Relaxed structures from a DFT study of interstitial H in amorphous In-Ga oxide (In:Ga = 1:2)

They can include metastable forms and reference structures, such as a clean host or a free molecule. Learned potentials proposed many of the starting structures, and made any amorphous part.

A periodic cell (Ga48HIn24O108, charge +1), relaxed in HSE06:
181
Lattice="13.0232 0 0 0 13.0232 0 0 0 13.0232" pbc="T T T"
O 1.582 4.7 0
In 12.759 0.408 0.083
O 2.192 10.459 0.087
O 0.465 7.244 0.222
Ga 9.258 8.101 0.529
Ga 11.291 10.576 0.462
O 9.306 3.39 0.581
O 8.466 6.327 0.575
O 9.567 9.964 0.574
O 2.938 1.088 0.694
O 0.517 2.251 0.689
O 12.009 4.415 0.753
Ga 2.699 12.232 0.759
Ga 7.463 3.436 0.922
In 2.222 8.441 1.11
O 9.027 12.479 1.118
In 3.503 4.795 1.152
O 11.128 1.348 1.34
O 6.729 1.774 1.272
Ga 0.438 5.704 1.284
O 6.84 9.539 1.601
O 0.96 12.666 1.631
In 5.842 7.603 1.669
Ga 8.174 10.879 1.714
In 5.095 10.678 1.788
Ga 12.021 2.949 2.042
O 5.17 5.635 1.984
O 6.583 12.199 2.03
Ga 1.742 1.646 2.127
O 2.127 6.202 2.119
O 4.162 8.759 2.134
O 11.737 10.75 2.177
O 3.447 11.706 2.344
O 9.415 8.226 2.471
O 2.749 3.451 2.627
O 7.628 4.111 2.656
In 10.141 13.01 2.759
Ga 6.824 0.831 2.908
O 1.679 9.318 2.865
O 12.809 5.257 3.039
In 0.584 11.119 3.084
O 0.311 2.332 3.176
O 9.887 5.562 3.296
Ga 6.197 5.081 3.424
O 6.889 6.933 3.377
O 9.015 11.01 3.441
O 2.801 1.025 3.547
O 10.786 2.938 3.509
Ga 8.712 6.961 3.535
O 8.503 1.024 3.644
Ga 9.212 3.84 3.62
In 10.661 9.511 3.575
Ga 3.931 2.438 3.786
In 1.677 5.027 3.917
O 5.396 1.113 4.025
Ga 11.507 6.076 4.044
Ga 3.265 9.127 4.018
O 5.14 3.773 4.115
O 11.848 7.846 4.091
Ga 3.377 12.35 4.096
O 11.608 13.003 4.213
O 4.388 10.637 4.378
O 1.716 11.781 4.628
O 12.38 10.284 4.662
In 12.312 1.945 4.921
O 4.411 7.9 5.017
O 8.545 3.483 5.293
O 3.095 5.295 5.332
Ga 0.189 8.556 5.254
O 8.622 7.117 5.379
O 2.003 8.915 5.416
O 6.374 5.426 5.478
O 0.8 6.622 5.511
In 8.261 11.001 5.511
In 9.077 1.409 5.638
O 0.542 3.898 5.588
In 6.415 7.557 5.569
Ga 11.382 11.684 5.576
O 3.544 2.608 5.723
O 10.055 9.844 5.685
Ga 4.652 4.5 5.845
O 11.113 5.61 5.873
O 6.734 9.62 5.974
Ga 5.083 10.934 6.046
O 6.433 12.226 5.999
In 5.345 1.359 6.13
O 9.688 12.443 6.068
O 3.785 12.573 6.117
O 0.837 1.345 6.181
In 2.891 7.16 6.291
Ga 1.847 2.815 6.429
O 10.882 2.03 6.468
Ga 7.334 4.088 6.528
Ga 12.864 5.378 6.479
In 1.641 12.535 6.521
Ga 9.524 6.235 6.715
O 7.415 1.443 6.823
O 12.707 11.752 6.84
O 5.678 3.409 7.01
O 12.416 8.498 7.033
Ga 10.671 9.06 7.215
O 4.295 5.817 7.537
O 8.541 4.954 7.72
O 6.555 7.636 7.729
Ga 7.135 12.845 7.724
O 4.87 10.126 7.781
O 7.95 11.125 7.836
O 9.764 7.601 7.928
Ga 6.723 9.549 7.999
H 4.697 12.774 8.044
O 2.094 3.341 8.14
O 2.357 8.211 8.093
O 5.295 0.503 8.179
O 0.109 5.673 8.238
Ga 11.052 1.798 8.26
O 10.593 10.379 8.48
In 0.412 7.724 8.641
Ga 12.566 12.026 8.615
O 1.208 12.91 8.676
Ga 5.481 6.604 8.795
O 11.044 0.025 8.857
O 12.331 2.981 8.923
In 3.825 4.216 8.925
Ga 3.612 9.265 8.896
Ga 9.437 11.815 8.935
O 8.211 0.215 9.201
Ga 0.798 4.188 9.285
O 9.791 2.611 9.413
Ga 8.588 4.577 9.623
O 7.452 9.329 9.695
O 12.881 10.567 9.709
O 4.599 7.932 9.78
In 8.961 7.889 9.913
O 7.361 3.278 9.985
O 2.279 5.153 9.973
O 5.35 5.223 10.01
Ga 5.132 0.734 10.121
O 4.544 2.63 10.121
O 5.619 11.96 10.204
Ga 1.639 0.633 10.273
Ga 8.237 1.681 10.296
O 7.848 6.192 10.306
Ga 11.196 10.07 10.323
O 3.02 10.338 10.285
Ga 11.267 3.524 10.378
O 10.947 8.252 10.406
O 0.574 7.792 10.669
O 9.72 11.144 10.697
O 3.405 0.361 10.806
O 12.819 4.614 10.923
O 10.011 4.795 10.873
O 1.442 2.372 10.981
Ga 5.813 3.698 11.119
In 1.161 10.523 11.337
Ga 4.403 11.183 11.262
O 6.393 1.368 11.376
Ga 7.182 9.865 11.464
In 1.711 6.248 11.553
Ga 4.651 7.979 11.615
O 0.871 12.607 11.578
O 9.059 0.972 11.833
O 11.622 2.364 11.823
Ga 12.159 7.862 11.924
O 5.365 9.65 11.866
In 3.276 2.182 12.005
O 8.201 8.358 11.96
Ga 7.34 6.227 12.121
O 12.265 9.729 12.175
Ga 0.315 3.402 12.269
O 7.566 11.442 12.334
Ga 9.335 12.156 12.251
O 6.97 4.372 12.448
O 3.099 7.522 12.442
O 4.375 3.771 12.57
O 11.214 12.181 12.608
O 5.807 7.038 12.655
Ga 10.165 1.947 12.896
In 6.415 0.074 12.998
In 10.19 5.213 12.99
O 10.829 7.199 12.993
O 4.558 11.948 12.98

A periodic cell (Ga48HIn24O108, charge -1), relaxed in r2SCAN:
181
Lattice="13.0232 0 0 0 13.0232 0 0 0 13.0232" pbc="T T T"
In 12.762 0.447 0.001
In 10.174 5.275 0.005
O 2.381 10.48 0.014
O 0.436 7.176 0.171
Ga 9.217 8.184 0.483
O 9.635 10.005 0.472
Ga 11.346 10.652 0.453
O 2.855 1.149 0.627
O 9.332 3.43 0.566
O 8.444 6.411 0.646
O 0.472 2.284 0.705
O 12.002 4.421 0.734
Ga 2.674 12.29 0.676
Ga 7.503 3.486 0.967
O 9.105 12.469 1.039
In 2.192 8.444 1.072
O 7.036 1.704 1.209
In 3.511 4.846 1.187
O 11.103 1.334 1.315
Ga 0.469 5.673 1.279
In 5.1 10.629 1.348
O 6.889 9.492 1.546
O 0.943 12.627 1.532
Ga 8.176 10.89 1.632
H 4.848 2.568 1.67
In 5.853 7.584 1.738
O 6.628 12.136 1.869
Ga 11.982 2.942 2.041
O 4.155 8.785 2.047
O 5.16 5.618 2.12
O 2.139 6.297 2.093
Ga 1.732 1.773 2.15
O 11.621 11.039 2.205
O 3.58 11.754 2.18
O 9.428 8.326 2.429
O 2.582 3.55 2.575
O 7.658 4.066 2.744
In 10.199 12.937 2.738
O 1.656 9.363 2.806
Ga 6.924 0.689 2.853
O 12.861 5.213 3.025
In 0.594 11.165 3.027
Ga 4.318 2.286 3.105
O 9.981 5.667 3.119
O 0.21 2.193 3.184
O 6.951 6.903 3.385
O 8.981 11.044 3.423
O 2.908 1.138 3.463
O 10.76 2.982 3.525
Ga 6.194 4.996 3.53
Ga 8.77 7.027 3.498
In 10.667 9.579 3.539
O 8.539 0.901 3.733
Ga 9.274 4.016 3.717
O 5.423 0.847 3.892
In 1.74 5.019 3.936
Ga 3.319 9.17 3.919
Ga 3.518 12.414 3.931
Ga 11.575 6.128 3.971
O 11.923 7.904 3.967
O 5.155 3.564 4.133
O 4.407 10.659 4.301
O 11.415 0 4.432
O 1.785 11.928 4.462
O 12.429 10.32 4.618
O 4.41 7.872 4.864
In 12.234 1.995 4.976
Ga 0.24 8.586 5.175
O 8.707 7.224 5.343
O 2.045 8.978 5.341
O 8.78 4.326 5.444
O 3.111 5.224 5.429
O 6.246 5.352 5.439
O 0.869 6.645 5.441
In 6.408 7.492 5.484
In 8.196 11.04 5.501
O 0.555 3.873 5.602
O 10.089 9.936 5.634
Ga 11.393 11.601 5.678
In 8.945 1.261 5.763
Ga 4.555 4.181 5.792
O 11.206 5.656 5.776
O 6.73 9.573 5.878
O 6.495 12.262 5.91
O 3.624 2.471 6.009
Ga 5.117 10.968 5.964
O 3.815 12.528 6.027
In 5.332 1.11 6.114
O 0.77 1.333 6.225
O 7.209 2.176 6.287
In 2.933 7.228 6.255
Ga 12.92 5.414 6.438
In 1.708 12.538 6.409
O 10.706 2.122 6.46
Ga 1.871 2.763 6.462
Ga 9.433 5.944 6.52
O 9.655 12.392 6.462
Ga 7.231 4.04 6.617
O 12.396 8.484 6.926
O 12.806 11.687 6.856
Ga 10.595 8.89 7.089
O 5.471 3.835 7.398
O 6.584 7.555 7.641
O 4.063 6.228 7.711
O 4.896 10.105 7.678
O 8.444 4.931 7.84
O 9.783 7.419 7.849
Ga 6.718 9.417 7.895
O 7.81 11.006 7.856
O 2.279 8.456 8.04
O 5.435 0.538 8.211
Ga 11.007 1.876 8.241
O 2.058 3.376 8.166
O 0.126 5.739 8.206
O 10.529 10.333 8.264
Ga 9.493 11.959 8.471
In 0.406 7.807 8.594
Ga 12.685 12.136 8.606
Ga 6.686 12.274 8.631
O 1.313 12.963 8.65
O 11.129 0.095 8.765
In 3.836 4.39 8.777
Ga 5.425 6.777 8.823
Ga 3.604 9.395 8.848
O 8.222 0.308 8.923
O 12.271 3.067 8.886
Ga 0.785 4.242 9.257
O 9.737 2.614 9.433
O 7.404 9.142 9.622
Ga 8.537 4.588 9.68
Ga 5.035 1.197 9.834
In 8.988 7.827 9.842
O 4.65 8.171 9.819
O 12.792 10.69 9.768
O 2.261 5.186 9.968
O 7.288 3.32 10.112
O 5.265 5.449 10.077
Ga 11.036 10.202 10.068
O 5.939 11.402 10.083
Ga 8.164 1.656 10.216
O 4.465 2.886 10.206
O 3.017 10.531 10.191
Ga 1.754 0.622 10.267
Ga 11.234 3.545 10.389
O 7.831 6.201 10.368
O 9.635 11.322 10.425
O 10.91 8.427 10.454
O 3.579 0.364 10.648
O 0.548 7.903 10.641
O 12.809 4.617 10.913
O 10.003 4.823 10.895
O 6.43 1.08 11.041
O 1.447 2.338 10.992
Ga 4.41 11.374 11.128
Ga 5.762 4.025 11.169
Ga 7.058 9.958 11.261
In 1.178 10.484 11.343
In 1.659 6.278 11.528
O 1.047 12.607 11.617
Ga 4.625 8.085 11.66
O 8.988 0.974 11.802
O 11.601 2.334 11.806
Ga 12.152 7.967 11.94
O 8.103 8.384 11.941
In 3.277 2.31 12.025
O 5.288 9.769 12.038
Ga 9.37 12.133 12.117
Ga 7.341 6.414 12.165
Ga 0.294 3.424 12.275
O 7.619 11.402 12.293
O 3.03 7.599 12.365
O 11.266 12.159 12.416
O 6.969 4.491 12.54
O 12.542 9.698 12.497
O 4.367 3.934 12.55
O 5.71 7.045 12.702
O 4.627 12.171 12.796
In 6.566 0.132 12.889
Ga 10.108 1.937 12.881
O 10.783 7.26 12.931
O 1.596 4.687 13.003

A periodic cell (Ga48HIn24O108, charge -1), relaxed in HSE06:
181
Lattice="13.0232 0 0 0 13.0232 0 0 0 13.0232" pbc="T T T"
In 12.767 0.442 0.023
O 0.452 7.192 0.176
O 9.333 3.433 0.539
Ga 9.244 8.168 0.474
O 9.643 9.991 0.476
Ga 11.351 10.64 0.457
O 2.824 1.136 0.629
O 8.482 6.396 0.621
O 0.466 2.279 0.708
Ga 2.666 12.281 0.707
O 12.002 4.423 0.752
Ga 7.515 3.483 0.961
In 2.205 8.44 1.06
O 9.116 12.447 1.052
O 7.036 1.702 1.197
In 3.516 4.832 1.191
O 11.095 1.333 1.322
Ga 0.476 5.684 1.276
In 5.112 10.647 1.378
O 0.922 12.558 1.513
O 6.878 9.504 1.556
Ga 8.186 10.877 1.641
H 4.827 2.56 1.655
In 5.843 7.594 1.733
O 6.643 12.143 1.866
Ga 11.974 2.935 2.036
O 4.162 8.796 2.041
O 5.157 5.632 2.108
O 2.156 6.292 2.083
Ga 1.747 1.819 2.157
O 11.619 10.997 2.213
O 3.596 11.764 2.193
O 9.433 8.321 2.43
O 2.565 3.565 2.572
O 7.663 4.07 2.737
In 10.196 12.926 2.741
Ga 6.943 0.695 2.843
O 1.678 9.374 2.78
O 12.874 5.258 3.029
In 0.581 11.137 3.035
Ga 4.345 2.271 3.113
O 9.974 5.677 3.146
O 0.203 2.187 3.177
O 6.944 6.917 3.371
O 8.978 11.033 3.435
O 2.921 1.141 3.454
O 10.766 3 3.524
Ga 6.194 5.007 3.513
Ga 8.76 7.033 3.5
In 10.659 9.572 3.553
O 8.552 0.9 3.732
Ga 9.275 4.025 3.722
O 5.46 0.879 3.896
In 1.742 5.039 3.929
Ga 3.312 9.164 3.917
Ga 3.485 12.407 3.945
Ga 11.571 6.132 3.981
O 11.906 7.908 4
O 5.139 3.59 4.112
O 4.376 10.658 4.319
O 11.407 13.017 4.426
O 1.754 11.941 4.459
O 12.42 10.313 4.629
O 4.408 7.881 4.875
In 12.236 1.985 4.965
Ga 0.223 8.578 5.202
O 8.685 7.214 5.343
O 2.03 8.955 5.32
O 8.777 4.32 5.447
O 3.114 5.234 5.408
O 6.251 5.359 5.419
O 0.865 6.644 5.467
In 6.404 7.493 5.484
In 8.189 11.036 5.51
O 0.569 3.876 5.59
O 10.087 9.939 5.643
Ga 11.385 11.601 5.677
In 8.938 1.26 5.758
Ga 4.556 4.189 5.778
O 11.203 5.654 5.782
O 6.73 9.572 5.885
O 6.483 12.251 5.882
O 3.641 2.476 6.011
Ga 5.114 10.966 5.964
O 3.797 12.539 6.013
In 5.337 1.096 6.115
O 0.782 1.349 6.205
In 2.93 7.227 6.245
O 7.207 2.172 6.29
O 10.707 2.1 6.445
Ga 12.918 5.397 6.433
In 1.694 12.555 6.401
Ga 1.884 2.774 6.454
Ga 9.426 5.944 6.52
O 9.634 12.393 6.452
Ga 7.229 4.042 6.612
O 12.801 11.707 6.849
O 12.396 8.486 6.954
Ga 10.596 8.897 7.101
O 5.469 3.871 7.385
O 6.544 7.566 7.639
O 4.021 6.223 7.72
O 4.887 10.115 7.68
O 8.445 4.926 7.839
O 9.768 7.431 7.846
Ga 6.705 9.423 7.903
O 7.791 11.016 7.862
O 2.278 8.468 8.032
O 5.44 0.531 8.219
Ga 11.005 1.877 8.229
O 2.064 3.381 8.16
O 0.128 5.719 8.197
O 10.526 10.344 8.265
Ga 9.491 11.965 8.472
In 0.431 7.769 8.581
Ga 12.685 12.14 8.602
O 1.308 12.974 8.644
O 11.129 0.096 8.741
Ga 6.687 12.275 8.667
In 3.835 4.386 8.783
Ga 5.386 6.782 8.811
O 8.222 0.303 8.941
O 12.275 3.053 8.882
Ga 3.594 9.407 8.851
Ga 0.789 4.238 9.258
O 9.744 2.603 9.429
O 7.412 9.147 9.624
Ga 8.545 4.585 9.681
Ga 5.035 1.193 9.841
In 8.985 7.83 9.841
O 4.633 8.174 9.818
O 12.793 10.703 9.77
O 2.26 5.183 9.972
O 7.307 3.32 10.138
O 5.273 5.451 10.067
Ga 11.041 10.207 10.063
O 5.928 11.397 10.098
Ga 8.172 1.654 10.227
O 4.485 2.89 10.201
O 3.015 10.539 10.201
Ga 1.748 0.645 10.255
Ga 11.245 3.524 10.386
O 7.864 6.198 10.384
O 9.661 11.341 10.428
O 10.886 8.445 10.463
O 0.516 7.831 10.619
O 3.567 0.402 10.665
O 12.812 4.593 10.91
O 10.019 4.804 10.884
O 6.433 1.069 11.042
O 1.465 2.351 11.001
Ga 5.758 4.029 11.169
Ga 4.42 11.33 11.161
Ga 7.071 9.943 11.277
In 1.169 10.547 11.349
In 1.663 6.271 11.532
O 1.005 12.642 11.588
Ga 4.629 8.075 11.657
O 8.996 0.969 11.81
O 11.606 2.331 11.812
Ga 12.16 7.97 11.926
O 8.108 8.382 11.947
In 3.288 2.28 12.029
O 5.298 9.753 12.034
Ga 9.382 12.131 12.122
Ga 7.351 6.407 12.17
Ga 0.308 3.417 12.274
O 7.633 11.403 12.285
O 3.032 7.596 12.357
O 12.545 9.705 12.471
O 11.268 12.161 12.45
O 4.348 3.914 12.55
O 6.946 4.495 12.552
O 5.729 7.058 12.703
O 4.647 12.162 12.805
In 6.576 0.12 12.884
Ga 10.118 1.935 12.88
O 10.806 7.248 12.917
O 1.586 4.696 13.004
In 10.197 5.265 12.998
O 2.392 10.498 13.015

A periodic cell (Ga48HIn24O108, charge -1), relaxed in r2SCAN:
181
Lattice="13.0232 0 0 0 13.0232 0 0 0 13.0232" pbc="T T T"
O 1.683 4.732 0.026
In 10.189 5.286 0.03
O 2.115 10.354 0.121
O 0.408 7.162 0.164
Ga 11.263 10.682 0.445
Ga 9.194 8.214 0.534
O 9.542 10.06 0.49
O 0.482 2.291 0.644
O 9.311 3.423 0.61
Ga 2.548 12.198 0.632
O 8.449 6.408 0.701
O 2.889 1.061 0.767
O 11.962 4.481 0.82
H 5.942 1.985 1.014
O 9.054 12.572 1.014
Ga 7.551 3.787 1.079
In 2.151 8.403 1.117
In 3.555 4.844 1.187
O 11.082 1.364 1.32
Ga 0.435 5.659 1.276
In 5.032 10.666 1.412
O 0.846 12.696 1.547
O 6.66 2.195 1.647
O 6.825 9.579 1.594
Ga 8.089 11.011 1.595
In 5.835 7.63 1.741
O 6.538 12.266 1.851
Ga 11.955 2.974 1.992
Ga 1.637 1.581 2.112
O 5.232 5.61 2.087
O 2.152 6.265 2.104
O 4.107 8.77 2.071
O 11.614 11.015 2.191
O 3.411 11.676 2.193
O 9.387 8.342 2.461
O 2.761 3.501 2.668
In 10.143 12.994 2.734
O 7.763 4.295 2.842
O 1.583 9.28 2.891
Ga 6.786 0.702 2.976
In 0.576 11.137 3.001
O 0.236 2.32 3.13
O 12.893 5.278 3.063
O 10.016 5.728 3.177
O 6.902 6.987 3.43
O 8.974 11.118 3.373
O 10.772 3 3.532
Ga 8.739 7.036 3.532
In 10.626 9.612 3.547
O 2.67 1.016 3.558
Ga 6.212 5.076 3.569
O 8.46 0.95 3.739
Ga 3.889 2.368 3.772
Ga 9.35 4.08 3.813
O 5.216 0.92 3.901
In 1.76 5.08 3.929
Ga 3.441 12.334 3.943
Ga 11.607 6.205 3.987
O 11.954 7.975 3.967
Ga 3.283 9.138 3.956
O 5.201 3.622 4.125
O 4.397 10.619 4.274
O 11.459 0.098 4.362
O 1.741 11.78 4.522
O 12.347 10.383 4.655
In 12.263 2.065 4.932
O 4.382 7.825 4.889
Ga 0.251 8.635 5.184
O 8.636 7.148 5.379
O 2.049 8.996 5.421
In 8.202 10.991 5.442
O 8.828 4.293 5.54
O 3.087 5.195 5.475
O 6.273 5.362 5.514
O 0.878 6.661 5.456
In 6.399 7.521 5.548
O 0.541 3.894 5.604
O 9.913 9.732 5.574
Ga 11.501 11.753 5.643
O 6.519 12.234 5.602
O 3.585 2.494 5.741
In 8.97 1.213 5.794
Ga 4.627 4.297 5.824
O 11.206 5.688 5.776
O 6.696 9.591 5.909
Ga 5.151 10.936 5.925
O 3.821 12.513 5.983
In 5.417 1.032 6.078
O 0.796 1.355 6.201
O 7.233 2.155 6.258
In 2.921 7.211 6.303
O 10.741 2.095 6.446
Ga 1.874 2.806 6.424
Ga 12.906 5.439 6.431
O 9.752 12.304 6.351
In 1.74 12.56 6.417
Ga 9.424 5.92 6.56
Ga 7.261 3.996 6.671
O 12.383 8.506 6.919
O 12.854 11.735 6.885
Ga 10.562 8.871 7.046
O 5.445 3.693 7.389
O 4.828 10.043 7.631
O 4.178 6.159 7.666
O 6.622 7.609 7.69
O 9.841 7.363 7.848
O 8.418 4.916 7.91
O 7.745 11.099 7.854
Ga 6.684 9.5 7.964
O 5.437 0.386 8.055
O 2.142 3.374 8.129
O 2.26 8.319 8.089
Ga 11.061 1.89 8.225
O 0.093 5.723 8.213
O 10.49 10.302 8.248
Ga 9.531 11.949 8.362
O 8.42 0.434 8.602
In 0.332 7.809 8.6
Ga 12.737 12.189 8.641
O 11.165 0.104 8.736
O 1.365 13 8.709
In 3.891 4.384 8.84
Ga 5.473 6.777 8.831
Ga 3.575 9.331 8.827
O 12.369 3.004 8.923
Ga 6.798 12.377 8.871
Ga 0.831 4.249 9.195
O 9.815 2.679 9.407
Ga 5.051 1.23 9.589
O 7.477 9.144 9.634
Ga 8.645 4.539 9.75
In 9.011 7.799 9.784
O 4.635 8.129 9.819
O 12.747 10.73 9.782
O 2.276 5.23 9.926
O 5.901 11.168 10.012
Ga 8.287 1.638 10.063
O 5.333 5.443 10.096
Ga 10.98 10.238 10.074
O 4.607 2.858 10.2
O 7.376 3.282 10.216
O 2.936 10.423 10.187
Ga 1.925 0.556 10.337
O 6.629 0.659 10.398
O 7.95 6.168 10.424
O 10.895 8.443 10.422
O 9.573 11.374 10.396
O 3.757 0.22 10.504
Ga 11.364 3.449 10.486
O 0.508 7.892 10.646
O 10.145 4.77 10.949
O 12.986 4.428 10.963
Ga 4.376 11.25 11.047
O 1.908 2.243 11.116
Ga 5.83 4.032 11.213
Ga 7.03 9.927 11.278
In 1.109 10.418 11.35
In 1.655 6.289 11.519
Ga 4.61 8.035 11.668
O 1.171 12.572 11.713
O 8.9 1.011 11.758
O 11.555 2.133 11.786
Ga 12.101 7.971 11.938
O 8.07 8.382 11.996
O 5.273 9.701 12.042
Ga 9.271 12.181 12.1
In 3.854 1.911 12.216
Ga 0.814 3.309 12.188
Ga 7.374 6.48 12.182
O 7.508 11.449 12.292
O 3.026 7.554 12.398
O 12.398 9.719 12.43
O 11.192 12.176 12.396
O 7.022 4.573 12.55
In 6.271 0.184 12.607
O 4.456 3.849 12.62
O 5.708 7.023 12.722
O 4.351 11.963 12.756
In 12.683 0.487 12.935
Ga 10.045 1.918 12.876
O 10.743 7.292 12.942

A periodic cell (Ga48HIn24O108, charge -1), relaxed in HSE06:
181
Lattice="13.0232 0 0 0 13.0232 0 0 0 13.0232" pbc="T T T"
O 1.694 4.747 0.026
O 2.097 10.376 0.114
O 0.429 7.178 0.167
Ga 11.271 10.663 0.449
Ga 9.219 8.198 0.528
O 9.55 10.044 0.495
O 0.477 2.291 0.63
O 9.321 3.432 0.583
O 2.863 1.046 0.748
O 8.489 6.388 0.675
Ga 2.554 12.189 0.656
O 11.966 4.5 0.845
H 5.988 1.987 0.997
O 9.067 12.547 1.025
Ga 7.575 3.803 1.072
In 2.158 8.419 1.101
In 3.561 4.83 1.198
O 11.068 1.37 1.33
Ga 0.445 5.676 1.277
In 5.046 10.687 1.439
O 6.702 2.194 1.625
O 6.816 9.594 1.603
Ga 8.1 11 1.61
O 0.839 12.689 1.556
In 5.819 7.643 1.739
O 6.552 12.276 1.853
Ga 11.949 2.977 1.984
Ga 1.625 1.558 2.11
O 5.221 5.63 2.085
O 2.165 6.26 2.099
O 4.109 8.787 2.063
O 11.626 10.965 2.196
O 3.433 11.688 2.205
O 9.392 8.34 2.463
O 2.764 3.508 2.674
In 10.132 12.994 2.738
O 7.767 4.31 2.836
O 1.601 9.306 2.863
Ga 6.795 0.718 2.966
In 0.556 11.124 3.017
O 0.232 2.322 3.115
O 12.907 5.325 3.072
O 10.01 5.748 3.208
O 6.893 7.005 3.417
O 8.975 11.118 3.387
O 2.693 1.016 3.537
O 10.78 3.03 3.533
Ga 8.727 7.049 3.541
Ga 6.21 5.09 3.557
In 10.612 9.612 3.569
O 8.466 0.948 3.742
Ga 3.894 2.375 3.777
Ga 9.351 4.1 3.819
O 5.247 0.955 3.912
In 1.765 5.087 3.917
Ga 11.606 6.219 4
O 11.947 7.988 3.997
Ga 3.266 9.139 3.954
Ga 3.414 12.327 3.957
O 5.192 3.643 4.111
O 11.456 0.121 4.347
O 4.363 10.62 4.295
O 1.709 11.805 4.522
O 12.309 10.397 4.683
In 12.264 2.081 4.918
O 4.369 7.84 4.902
Ga 0.224 8.63 5.224
O 8.599 7.122 5.383
O 2.022 8.984 5.4
O 8.82 4.285 5.543
O 3.086 5.21 5.45
O 6.265 5.373 5.499
O 0.868 6.664 5.493
In 6.386 7.523 5.547
In 8.194 10.976 5.456
O 0.541 3.898 5.593
O 9.852 9.671 5.571
Ga 11.515 11.803 5.644
O 6.511 12.214 5.609
O 3.584 2.509 5.733
In 8.971 1.212 5.784
Ga 4.624 4.309 5.809
O 11.198 5.692 5.784
O 6.679 9.587 5.914
Ga 5.145 10.925 5.929
O 3.807 12.527 5.975
In 5.431 1.015 6.071
O 0.803 1.374 6.177
O 7.24 2.143 6.266
In 2.909 7.211 6.293
O 9.75 12.297 6.332
O 10.742 2.074 6.434
Ga 1.876 2.822 6.416
Ga 12.897 5.424 6.431
In 1.738 12.591 6.413
Ga 9.41 5.918 6.564
Ga 7.255 3.991 6.669
O 12.367 8.509 6.95
O 12.866 11.771 6.883
Ga 10.544 8.872 7.051
O 5.444 3.717 7.372
O 4.815 10.053 7.641
O 4.131 6.146 7.673
O 6.574 7.615 7.687
O 9.818 7.367 7.849
O 8.42 4.9 7.912
O 7.742 11.091 7.856
Ga 6.668 9.5 7.973
O 5.444 0.398 8.053
O 2.138 3.384 8.122
O 2.251 8.331 8.073
Ga 11.053 1.888 8.216
O 0.088 5.701 8.21
O 10.491 10.31 8.239
Ga 9.534 11.948 8.366
O 8.421 0.418 8.616
In 0.347 7.77 8.585
Ga 12.746 12.203 8.643
O 11.168 0.102 8.713
O 1.368 13.02 8.714
In 3.885 4.373 8.847
Ga 5.429 6.774 8.817
Ga 3.56 9.335 8.83
O 12.363 2.99 8.918
Ga 6.797 12.375 8.866
Ga 0.827 4.24 9.2
O 9.813 2.661 9.407
Ga 5.053 1.22 9.598
O 7.477 9.136 9.636
Ga 8.658 4.527 9.752
In 9.008 7.797 9.786
O 4.606 8.12 9.816
O 12.751 10.744 9.779
O 2.272 5.215 9.941
O 5.904 11.172 10.009
Ga 8.289 1.628 10.073
O 5.338 5.437 10.082
Ga 10.989 10.237 10.06
O 4.626 2.856 10.189
O 7.394 3.279 10.242
O 2.93 10.421 10.198
Ga 1.943 0.568 10.34
O 6.632 0.655 10.395
O 7.991 6.157 10.443
O 10.875 8.456 10.424
O 9.6 11.382 10.399
O 3.766 0.204 10.507
Ga 11.378 3.41 10.494
O 0.473 7.812 10.622
O 10.171 4.743 10.938
O 13.001 4.367 10.969
Ga 4.383 11.235 11.049
O 1.971 2.239 11.131
Ga 5.828 4.032 11.211
Ga 7.041 9.918 11.281
In 1.099 10.48 11.352
In 1.673 6.294 11.524
Ga 4.617 8.034 11.664
O 1.135 12.601 11.689
O 8.887 0.996 11.774
O 11.529 2.09 11.785
Ga 12.11 7.972 11.92
O 8.077 8.378 12.003
O 5.286 9.694 12.016
Ga 9.283 12.171 12.104
In 3.904 1.883 12.245
Ga 0.883 3.302 12.19
Ga 7.385 6.478 12.186
O 7.519 11.448 12.28
O 3.028 7.574 12.387
O 12.401 9.722 12.401
O 11.196 12.172 12.431
In 6.275 0.16 12.591
O 4.447 3.836 12.626
O 6.999 4.582 12.56
O 5.724 7.042 12.724
O 4.36 11.934 12.764
In 12.676 0.493 12.941
Ga 10.034 1.908 12.881
O 10.767 7.283 12.928
In 10.218 5.279 13.017
